Relaxed structures from a DFT study of the Σ5 (430)/(100)[001] asymmetric tilt grain boundary in bcc Mo

They can include metastable forms and reference structures, such as a clean host or a free molecule. Learned potentials proposed many of the starting structures, and made any amorphous part.

One form of the boundary (Mo90), relaxed in r2SCAN:
90
Lattice="3.1508 0 0.0002 0 15.7539 0.0025 -1.3285 6.2665 28.8583" pbc="T T T"
Mo 1.575 7.877 0
Mo 3.127 10.09 0.297
Mo 1.553 12.311 0.606
Mo -0.01 14.507 0.944
Mo 1.581 0.939 1.279
Mo 0.024 3.133 1.601
Mo 1.596 5.335 1.895
Mo 0.004 7.554 2.195
Mo 1.588 9.772 2.492
Mo -0.057 12.01 2.772
Mo 1.537 14.212 3.181
Mo 0.002 16.348 3.497
Mo 1.606 2.832 3.807
Mo 0.066 5.027 4.122
Mo 1.573 7.195 4.368
Mo 0.145 9.427 4.687
Mo 1.411 11.785 4.868
Mo -0.134 13.846 5.582
Mo 1.597 16.036 5.688
Mo -0.023 2.456 5.953
Mo 2.001 4.755 6.425
Mo 2.562 7.82 6.674
Mo 2.643 10.887 6.805
Mo 1.027 12.646 8.024
Mo 0.676 15.726 8.027
Mo 0.941 3.178 8.198
Mo 0.863 6.274 8.203
Mo 0.987 9.378 8.244
Mo 2.475 14.165 9.598
Mo 2.464 17.3 9.642
Mo 2.457 4.711 9.736
Mo 2.504 7.848 9.798
Mo 2.531 11.035 9.759
Mo 0.94 12.606 11.226
Mo 0.893 15.743 11.21
Mo 0.893 3.127 11.289
Mo 0.907 6.283 11.34
Mo 0.93 9.445 11.33
Mo 2.484 14.173 12.787
Mo 2.477 17.311 12.809
Mo 2.483 4.701 12.88
Mo 2.496 7.858 12.915
Mo 2.499 11.02 12.863
Mo 0.912 3.136 14.429
Mo 0.911 12.59 14.387
Mo 0.905 15.738 14.37
Mo 0.919 6.287 14.487
Mo 0.913 9.435 14.471
Mo -0.671 14.167 15.942
Mo -0.653 4.714 16.049
Mo -0.675 11.005 15.994
Mo -0.659 17.324 15.977
Mo -0.66 7.852 16.071
Mo 0.894 12.58 17.528
Mo 0.917 15.742 17.517
Mo 0.931 6.282 17.648
Mo 0.884 9.419 17.632
Mo 0.931 18.898 17.568
Mo -0.707 10.99 19.098
Mo -0.679 14.177 19.059
Mo -0.633 17.314 19.121
Mo -0.64 4.725 19.216
Mo -0.651 7.86 19.26
Mo 0.837 12.647 20.613
Mo 0.961 15.751 20.654
Mo 0.883 18.847 20.66
Mo 1.148 6.299 20.83
Mo 0.797 9.379 20.833
Mo -0.819 11.138 22.052
Mo -0.737 14.205 22.183
Mo -0.177 17.27 22.432
Mo 1.847 19.569 22.904
Mo 0.227 5.989 23.169
Mo 1.958 8.179 23.275
Mo 0.413 10.24 23.989
Mo 1.679 12.598 24.171
Mo 0.251 14.83 24.49
Mo 1.758 16.998 24.736
Mo 0.218 19.193 25.051
Mo 1.822 5.677 25.36
Mo 0.287 7.813 25.676
Mo 1.881 10.015 26.086
Mo 0.236 12.253 26.365
Mo 1.82 14.471 26.662
Mo 0.228 16.689 26.962
Mo 1.8 18.892 27.256
Mo 0.243 21.086 27.578
Mo 1.834 7.518 27.913
Mo 0.272 9.714 28.251
Mo -1.303 11.935 28.561

One form of the boundary (Mo89), relaxed in r2SCAN:
89
Lattice="3.1508 0 -0.0003 0 15.7539 0.0087 0.2197 0.8769 28.5469" pbc="T T T"
Mo 2.364 8.98 0.161
Mo 0.787 11.182 0.479
Mo 2.365 13.387 0.792
Mo 0.799 15.595 1.109
Mo 2.368 2.049 1.414
Mo 0.778 4.251 1.727
Mo 2.35 6.472 2.037
Mo 0.776 8.675 2.372
Mo 2.367 10.873 2.692
Mo 0.805 13.065 3.011
Mo 2.381 15.264 3.301
Mo 0.796 1.722 3.618
Mo 2.379 3.94 3.917
Mo 0.733 6.177 4.2
Mo 2.331 8.392 4.603
Mo 0.786 10.521 4.917
Mo 2.391 12.759 5.208
Mo 0.853 14.947 5.529
Mo 2.353 1.36 5.781
Mo 0.944 3.6 6.128
Mo 2.199 5.97 6.292
Mo 0.645 8.028 7.015
Mo 2.383 10.216 7.115
Mo 0.764 12.384 7.356
Mo 2.793 14.676 7.833
Mo 0.178 2.007 8.088
Mo 0.268 5.07 8.234
Mo 1.802 6.814 9.474
Mo 1.437 9.857 9.455
Mo 1.637 0.442 9.592
Mo 1.721 13.082 9.595
Mo 1.761 3.554 9.666
Mo 0.1 8.318 11.061
Mo 3.232 11.442 11.053
Mo 3.231 14.623 11.119
Mo 0.126 2.018 11.201
Mo 0.158 5.205 11.2
Mo 1.678 0.443 12.713
Mo 1.703 3.618 12.746
Mo 1.718 6.768 12.698
Mo 1.656 9.894 12.659
Mo 1.658 13.029 12.674
Mo 3.232 11.455 14.219
Mo 3.243 14.611 14.238
Mo 0.125 2.035 14.308
Mo 0.135 5.191 14.328
Mo 3.259 8.323 14.273
Mo 1.65 9.878 15.849
Mo 1.664 13.029 15.8
Mo 1.69 16.203 15.833
Mo 1.71 3.617 15.873
Mo 1.711 6.753 15.887
Mo 3.209 11.441 17.346
Mo 3.241 14.629 17.346
Mo 0.136 2.023 17.428
Mo 0.135 5.205 17.494
Mo 3.268 8.329 17.485
Mo 1.607 13.092 18.881
Mo 1.646 3.565 18.952
Mo 1.731 16.205 18.955
Mo 1.93 6.79 19.092
Mo 1.565 9.832 19.072
Mo 3.1 11.577 20.312
Mo 3.189 14.639 20.459
Mo 0.575 1.971 20.713
Mo 2.603 4.263 21.191
Mo 0.984 6.43 21.431
Mo 2.722 8.619 21.531
Mo 1.168 10.676 22.254
Mo 2.424 13.046 22.419
Mo 1.015 15.287 22.765
Mo 2.515 1.699 23.017
Mo 0.976 3.887 23.339
Mo 2.581 6.126 23.629
Mo 1.036 8.254 23.944
Mo 2.634 10.469 24.347
Mo 0.989 12.707 24.629
Mo 2.571 14.924 24.929
Mo 0.986 1.382 25.246
Mo 2.562 3.582 25.536
Mo 1.001 5.774 25.855
Mo 2.592 7.972 26.174
Mo 1.017 10.174 26.51
Mo 2.59 12.395 26.819
Mo 0.999 14.598 27.133
Mo 2.568 1.051 27.437
Mo 1.003 3.259 27.754
Mo 2.581 5.465 28.067
Mo 1.003 7.666 28.386

One form of the boundary (Mo87), relaxed in r2SCAN:
87
Lattice="3.1508 0 0.0004 0 15.7539 0.0008 -0.2329 2.8416 27.9075" pbc="T T T"
Mo 2.364 8.972 0.163
Mo 0.777 11.17 0.485
Mo 2.348 13.382 0.802
Mo 0.783 15.597 1.1
Mo 2.373 2.051 1.406
Mo 0.805 4.269 1.712
Mo 2.38 6.473 2.052
Mo 0.784 8.667 2.382
Mo 2.344 10.855 2.706
Mo 0.767 13.054 2.992
Mo 2.353 15.268 3.301
Mo 0.77 1.731 3.596
Mo 2.421 3.974 3.874
Mo 0.826 6.185 4.278
Mo 2.366 8.317 4.605
Mo 0.757 10.554 4.911
Mo 2.3 12.74 5.229
Mo 0.791 14.904 5.464
Mo 2.203 1.389 5.8
Mo 0.949 3.759 5.958
Mo 2.502 5.816 6.684
Mo 0.771 8.004 6.795
Mo 2.388 10.174 7.069
Mo 0.358 12.47 7.539
Mo 2.959 15.543 7.772
Mo 2.878 2.86 7.895
Mo 1.341 4.633 9.109
Mo 1.697 7.719 9.14
Mo 1.384 1.35 9.324
Mo 1.433 10.904 9.317
Mo 1.507 13.996 9.303
Mo 3.043 6.154 10.695
Mo 2.99 3.023 10.835
Mo 3.05 9.285 10.771
Mo -0.085 12.442 10.852
Mo 3.023 15.577 10.886
Mo 1.433 4.595 12.307
Mo 1.478 7.733 12.326
Mo 1.45 1.425 12.397
Mo 1.474 10.866 12.424
Mo 1.471 14.011 12.446
Mo 3.031 3.012 13.923
Mo 3.033 6.168 13.895
Mo -0.115 9.298 13.954
Mo -0.112 12.429 14.012
Mo -0.109 15.585 13.984
Mo 1.45 4.586 15.461
Mo 1.447 7.731 15.483
Mo 1.471 17.171 15.511
Mo 1.444 10.864 15.582
Mo 1.488 14.002 15.6
Mo -0.102 3.02 17.021
Mo 3.006 6.155 17.055
Mo -0.128 9.312 17.137
Mo -0.068 15.574 17.073
Mo -0.122 12.443 17.212
Mo 1.415 4.6 18.604
Mo 1.489 7.692 18.59
Mo 1.538 17.247 18.583
Mo 1.224 10.878 18.767
Mo 1.581 13.964 18.798
Mo 0.044 15.736 20.013
Mo -0.037 3.054 20.135
Mo 2.563 6.127 20.368
Mo 0.534 8.423 20.839
Mo 2.151 10.593 21.112
Mo 0.42 12.781 21.223
Mo 1.972 14.838 21.949
Mo 0.719 17.208 22.107
Mo 2.131 3.693 22.443
Mo 0.622 5.857 22.678
Mo 2.165 8.043 22.997
Mo 0.555 10.28 23.302
Mo 2.096 12.412 23.63
Mo 0.5 14.623 24.034
Mo 2.151 16.866 24.312
Mo 0.568 3.329 24.606
Mo 2.154 5.543 24.915
Mo 0.577 7.742 25.201
Mo 2.137 9.93 25.525
Mo 0.541 12.124 25.855
Mo 2.116 14.328 26.195
Mo 0.548 16.546 26.502
Mo 2.138 3 26.807
Mo 0.574 5.215 27.106
Mo 2.145 7.427 27.422
Mo 0.557 9.625 27.745

One form of the boundary (Mo174), relaxed in r2SCAN:
174
Lattice="6.3016 0 -0.001 3.1508 15.7539 0 1.5618 -7.2191 27.9993" pbc="T T T"
Mo 2.37 8.987 0.16
Mo 5.52 8.989 0.156
Mo 3.95 11.196 0.464
Mo 7.103 11.196 0.463
Mo 5.517 13.399 0.791
Mo 8.668 13.395 0.779
Mo 0.782 -0.154 1.098
Mo 3.932 -0.154 1.101
Mo 2.358 2.042 1.434
Mo 5.504 2.047 1.428
Mo 7.087 4.253 1.742
Mo 3.937 4.241 1.75
Mo 2.372 6.449 2.056
Mo 5.522 6.451 2.055
Mo 7.095 8.645 2.339
Mo 3.944 8.652 2.34
Mo 5.511 10.868 2.661
Mo 8.66 10.876 2.667
Mo 3.963 13.087 2.979
Mo 7.126 13.079 2.984
Mo 2.375 -0.452 3.319
Mo 5.468 -0.443 3.282
Mo 0.77 1.764 3.628
Mo 3.911 1.724 3.677
Mo 2.361 3.912 3.959
Mo 5.511 3.913 3.959
Mo 3.945 6.147 4.256
Mo 7.097 6.139 4.256
Mo 2.404 8.336 4.556
Mo 5.552 8.333 4.552
Mo 3.867 10.517 4.813
Mo 7.023 10.502 4.79
Mo 5.696 12.778 5.15
Mo 8.818 12.798 5.218
Mo 0.633 -0.64 5.317
Mo 3.964 -0.771 5.595
Mo 2.295 1.384 5.969
Mo 5.397 1.434 6
Mo 7.107 3.578 6.139
Mo 3.943 3.605 6.151
Mo 2.29 5.798 6.408
Mo 5.442 5.805 6.405
Mo 4.335 8.147 6.849
Mo 7.478 8.139 6.847
Mo 4.746 11.312 7.079
Mo 7.91 11.272 7.085
Mo 1.779 -1.396 7.251
Mo 6.391 0.338 8.322
Mo 3.344 0.404 8.363
Mo 6.072 3.512 8.445
Mo 2.9 3.491 8.455
Mo 6.43 12.888 8.547
Mo 9.45 12.919 8.525
Mo 3.178 6.649 8.625
Mo 6.329 6.646 8.621
Mo 3.101 9.74 8.553
Mo 6.247 9.735 8.554
Mo 1.551 1.883 9.942
Mo 4.782 -1.21 9.995
Mo 4.716 1.918 9.974
Mo 1.609 -1.238 10.09
Mo 4.703 5.046 10.064
Mo 7.852 5.032 10.073
Mo 4.696 8.215 10.125
Mo 7.85 8.204 10.126
Mo 7.88 11.349 10.125
Mo 4.726 11.361 10.109
Mo 3.154 -2.807 11.633
Mo 6.304 -2.809 11.64
Mo 3.167 0.345 11.563
Mo 6.319 0.347 11.563
Mo 3.129 3.48 11.613
Mo 6.278 3.476 11.615
Mo 3.125 6.623 11.705
Mo 6.275 6.624 11.697
Mo 6.289 9.78 11.69
Mo 9.434 9.781 11.688
Mo 7.867 1.908 13.137
Mo 1.583 -1.239 13.184
Mo 4.733 -1.236 13.158
Mo 4.715 1.913 13.155
Mo 4.713 5.049 13.216
Mo 7.863 5.055 13.223
Mo 4.718 11.353 13.225
Mo 7.869 11.351 13.24
Mo 4.706 8.197 13.269
Mo 7.856 8.199 13.264
Mo 3.153 0.337 14.736
Mo 6.303 0.339 14.731
Mo 3.14 -2.815 14.759
Mo 6.292 -2.817 14.774
Mo 3.146 3.481 14.776
Mo 6.297 3.486 14.784
Mo 6.294 6.623 14.845
Mo 6.276 9.771 14.842
Mo 9.426 9.774 14.816
Mo 3.142 6.628 14.863
Mo 1.575 -1.245 16.312
Mo 4.721 -1.245 16.31
Mo 4.734 1.911 16.303
Mo 7.884 1.913 16.295
Mo 4.731 5.06 16.384
Mo 7.881 5.055 16.387
Mo 4.691 8.189 16.436
Mo 7.842 8.191 16.437
Mo 4.706 11.345 16.36
Mo 7.856 11.343 16.367
Mo 3.129 -2.813 17.875
Mo 6.284 -2.825 17.891
Mo 3.159 0.332 17.874
Mo 6.313 0.32 17.874
Mo 3.158 3.504 17.927
Mo 6.307 3.49 17.936
Mo 9.4 9.774 17.909
Mo 6.294 6.618 18.026
Mo 6.227 9.745 18.005
Mo 9.458 6.652 18.058
Mo 4.763 -1.199 19.446
Mo 7.908 -1.204 19.447
Mo 4.68 1.889 19.379
Mo 7.831 1.887 19.375
Mo 1.56 -4.383 19.474
Mo 4.579 -4.353 19.452
Mo 8.109 5.045 19.545
Mo 4.938 5.023 19.555
Mo 7.666 8.131 19.637
Mo 4.618 8.197 19.677
Mo 9.231 9.932 20.749
Mo 6.264 -2.776 20.921
Mo 3.1 -2.736 20.915
Mo 3.532 0.397 21.153
Mo 6.675 0.388 21.151
Mo 5.568 2.731 21.595
Mo 8.719 2.737 21.592
Mo 7.067 4.931 21.849
Mo 3.902 4.957 21.86
Mo 5.612 7.102 22
Mo 8.715 7.152 22.03
Mo 7.045 9.307 22.405
Mo 10.376 9.176 22.683
Mo 2.191 -4.263 22.782
Mo 5.314 -4.242 22.85
Mo 3.987 -1.967 23.21
Mo 7.142 -1.982 23.187
Mo 5.458 0.202 23.448
Mo 8.605 0.2 23.444
Mo 3.913 2.397 23.744
Mo 7.065 2.388 23.744
Mo 5.498 4.622 24.041
Mo 8.649 4.623 24.04
Mo 7.098 6.812 24.322
Mo 10.239 6.772 24.371
Mo 5.541 8.979 24.718
Mo 8.635 8.988 24.68
Mo 7.046 -4.551 25.021
Mo 3.884 -4.543 25.015
Mo 2.349 -2.341 25.333
Mo 5.499 -2.333 25.338
Mo 3.915 -0.11 25.661
Mo 7.066 -0.116 25.66
Mo 5.488 2.084 25.945
Mo 8.637 2.087 25.944
Mo 7.072 4.295 26.249
Mo 3.923 4.283 26.257
Mo 5.506 6.489 26.572
Mo 8.652 6.494 26.565
Mo 7.077 8.689 26.899
Mo 10.227 8.689 26.902
Mo 2.341 -4.86 27.221
Mo 5.492 -4.863 27.209
Mo 3.907 -2.66 27.537
Mo 7.059 -2.66 27.536
Mo 5.489 -0.453 27.844
Mo 8.639 -0.452 27.84

One form of the boundary (Mo86), relaxed in r2SCAN:
86
Lattice="3.1508 0 -0.0011 0 15.7539 -0.0019 1.112 7.2849 27.6009" pbc="T T T"
Mo 0.795 1.135 0.17
Mo 2.368 3.375 0.496
Mo 0.798 5.568 0.832
Mo 2.361 7.722 1.135
Mo 0.78 9.871 1.421
Mo 2.352 12.061 1.697
Mo 0.782 14.306 1.989
Mo 2.37 0.811 2.31
Mo 0.806 3.058 2.689
Mo 2.369 5.25 3.064
Mo 0.78 7.413 3.42
Mo 2.361 9.556 3.698
Mo 0.767 11.749 3.885
Mo 2.349 13.995 4.125
Mo 0.773 16.233 4.452
Mo 2.432 2.737 4.804
Mo 0.774 4.941 5.356
Mo 2.302 7.051 5.661
Mo 2.285 11.537 6.044
Mo 0.907 9.277 6.055
Mo 0.773 13.66 6.281
Mo 2.231 15.847 6.546
Mo 0.995 2.469 6.898
Mo 2.698 4.393 7.965
Mo 3.116 7.617 8.089
Mo 3.11 10.704 8.281
Mo 2.78 13.942 8.514
Mo 2.885 17.004 8.692
Mo 1.367 5.992 9.632
Mo 1.448 9.135 9.692
Mo 1.294 2.916 9.936
Mo 1.345 12.296 9.889
Mo 1.307 15.434 10.093
Mo 2.897 4.464 11.346
Mo 2.952 7.572 11.262
Mo 2.939 10.73 11.405
Mo 2.905 13.872 11.598
Mo 2.892 17.047 11.643
Mo 1.349 6.009 12.849
Mo 1.371 9.15 12.863
Mo 1.333 12.3 13.04
Mo 1.327 18.616 13.063
Mo 1.314 15.453 13.182
Mo 2.939 7.582 14.42
Mo 2.926 4.42 14.54
Mo 2.92 10.736 14.562
Mo 2.882 13.886 14.739
Mo 2.904 17.026 14.753
Mo 1.36 5.989 15.96
Mo 1.348 9.163 16.005
Mo 1.314 12.305 16.198
Mo 1.301 15.463 16.34
Mo 1.355 18.571 16.256
Mo 2.946 7.601 17.509
Mo 2.908 10.739 17.713
Mo 2.958 20.12 17.666
Mo 2.805 13.9 17.91
Mo 2.886 17.043 17.97
Mo 1.368 6.031 18.91
Mo 1.473 9.093 19.088
Mo 1.143 12.332 19.322
Mo 1.137 15.418 19.513
Mo 1.555 18.642 19.637
Mo 3.258 20.567 20.705
Mo 2.022 7.188 21.056
Mo 3.48 9.375 21.321
Mo 3.346 13.758 21.547
Mo 1.968 11.499 21.558
Mo 1.951 15.985 21.942
Mo 3.479 18.095 22.246
Mo 1.821 20.298 22.799
Mo 3.48 6.802 23.15
Mo 1.904 9.041 23.477
Mo 3.486 11.286 23.717
Mo 1.892 13.479 23.904
Mo 3.472 15.622 24.182
Mo 1.884 17.785 24.538
Mo 3.447 19.977 24.913
Mo 1.883 22.224 25.292
Mo 3.471 8.729 25.613
Mo 1.901 10.974 25.905
Mo 3.473 13.164 26.181
Mo 1.892 15.313 26.467
Mo 3.455 17.467 26.77
Mo 1.885 19.661 27.106
Mo 3.458 21.901 27.432

One form of the boundary (Mo166), relaxed in r2SCAN:
166
Lattice="6.3016 0 -0.003 3.1508 15.7539 0.0119 -1.8287 3.8723 26.684" pbc="T T T"
Mo 2.367 1.112 0.129
Mo 5.514 1.118 0.138
Mo 0.786 3.321 0.426
Mo 3.934 3.324 0.427
Mo 2.361 5.536 0.752
Mo 5.508 5.527 0.759
Mo 3.943 7.721 1.115
Mo 7.094 7.725 1.116
Mo 2.363 9.901 1.444
Mo 5.514 9.901 1.444
Mo 3.939 12.115 1.775
Mo 7.089 12.108 1.772
Mo 5.533 14.314 2.075
Mo 8.683 14.321 2.075
Mo 0.766 0.787 2.301
Mo 3.918 0.795 2.307
Mo 2.37 3.045 2.61
Mo 5.491 3.043 2.632
Mo 0.786 5.218 2.956
Mo 3.941 5.197 2.977
Mo 2.36 7.397 3.324
Mo 5.515 7.411 3.311
Mo 3.94 9.584 3.697
Mo 7.09 9.58 3.704
Mo 2.322 11.738 3.932
Mo 5.476 11.733 3.934
Mo 7.263 13.976 4.329
Mo 4.101 13.964 4.369
Mo 5.405 16.307 4.417
Mo 8.531 16.341 4.419
Mo 0.896 2.775 4.698
Mo 3.866 2.702 4.883
Mo 5.5 4.895 5.183
Mo 2.406 4.875 5.267
Mo 3.881 7.006 5.474
Mo 7.019 6.986 5.47
Mo 2.654 9.243 6.021
Mo 5.799 9.222 6.021
Mo 3.182 12.232 6.304
Mo 6.347 12.217 6.295
Mo 6.289 15.236 6.461
Mo 3.162 15.263 6.469
Mo 5.88 2.523 6.665
Mo 1.271 4.311 7.654
Mo 4.339 4.338 7.678
Mo 4.706 7.535 7.807
Mo 1.55 7.555 7.797
Mo 1.446 10.637 7.85
Mo 1.502 1.151 7.885
Mo 4.597 10.637 7.85
Mo 4.674 13.726 7.911
Mo 7.825 13.723 7.917
Mo 7.65 16.838 7.994
Mo 3.005 5.9 9.3
Mo 6.166 5.874 9.274
Mo 2.954 2.773 9.365
Mo 6.179 9.047 9.362
Mo 3.027 9.058 9.361
Mo -0.162 2.74 9.461
Mo 3.049 12.187 9.467
Mo 6.196 12.178 9.464
Mo 3.046 15.342 9.498
Mo 6.179 15.328 9.512
Mo 1.415 4.338 10.898
Mo 4.567 4.327 10.898
Mo 1.437 7.462 10.919
Mo 4.585 7.463 10.923
Mo 1.452 10.609 10.992
Mo 4.602 10.608 10.999
Mo 4.612 13.755 11.045
Mo 7.757 13.754 11.05
Mo 4.593 16.921 11.016
Mo 7.746 16.917 11.027
Mo -0.146 2.741 12.544
Mo 3.004 2.744 12.523
Mo 3.007 5.897 12.477
Mo 6.159 5.889 12.464
Mo 3.016 9.034 12.517
Mo 6.166 9.036 12.523
Mo 3.03 12.181 12.607
Mo 6.18 12.183 12.605
Mo 3.032 15.332 12.618
Mo 6.178 15.328 12.631
Mo 1.433 4.321 14.049
Mo 4.579 4.316 14.062
Mo 1.431 7.466 14.075
Mo 4.581 7.468 14.073
Mo 7.757 16.908 14.136
Mo 1.445 10.612 14.157
Mo 4.595 10.615 14.162
Mo 1.452 13.76 14.216
Mo 4.604 13.752 14.203
Mo 4.607 16.905 14.157
Mo -0.146 5.895 15.63
Mo 2.999 5.893 15.635
Mo -0.135 2.732 15.653
Mo 3.018 2.728 15.663
Mo 3.009 9.041 15.681
Mo 6.159 9.04 15.688
Mo 3.026 12.186 15.757
Mo 6.174 12.186 15.761
Mo 3.044 15.322 15.782
Mo 6.196 15.311 15.782
Mo 1.432 4.321 17.168
Mo 4.565 4.307 17.182
Mo 1.415 7.471 17.216
Mo 4.562 7.462 17.213
Mo 7.773 16.909 17.219
Mo 1.432 10.601 17.318
Mo 4.584 10.591 17.319
Mo 4.657 16.876 17.315
Mo 4.606 13.749 17.38
Mo 1.445 13.775 17.406
Mo -0.038 2.811 18.685
Mo 2.958 2.743 18.783
Mo -0.214 5.926 18.763
Mo 2.937 5.923 18.769
Mo 3.014 9.012 18.83
Mo 6.165 9.011 18.83
Mo 2.905 12.114 18.873
Mo 6.061 12.093 18.882
Mo 3.272 15.311 19.002
Mo 6.34 15.338 19.026
Mo 1.731 17.126 20.014
Mo 1.322 4.412 20.219
Mo 4.449 4.386 20.211
Mo 1.265 7.432 20.385
Mo 4.429 7.417 20.375
Mo 1.812 10.427 20.659
Mo 4.957 10.406 20.659
Mo 3.73 12.642 21.206
Mo 0.592 12.663 21.21
Mo 5.206 14.774 21.413
Mo 2.111 14.754 21.497
Mo 3.745 16.947 21.797
Mo 6.715 16.874 21.982
Mo -0.92 3.308 22.261
Mo 2.206 3.342 22.263
Mo 3.51 5.685 22.31
Mo 0.348 5.673 22.351
Mo 2.135 7.916 22.746
Mo 5.289 7.91 22.747
Mo 0.521 10.069 22.975
Mo 3.671 10.065 22.983
Mo 2.096 12.238 23.369
Mo 5.251 12.252 23.355
Mo 6.825 14.431 23.724
Mo 3.67 14.452 23.703
Mo 2.12 16.605 24.048
Mo 5.241 16.604 24.07
Mo 3.693 18.854 24.373
Mo 6.845 18.862 24.379
Mo -1.072 5.328 24.605
Mo 2.078 5.335 24.605
Mo 0.522 7.54 24.907
Mo 3.672 7.534 24.905
Mo 2.097 9.748 25.236
Mo 5.248 9.748 25.236
Mo 0.517 11.924 25.563
Mo 3.668 11.928 25.565
Mo 2.103 14.122 25.921
Mo 5.25 14.113 25.928
Mo 3.677 16.325 26.253
Mo 6.825 16.328 26.253
Mo 2.097 18.531 26.542
Mo 5.244 18.536 26.551
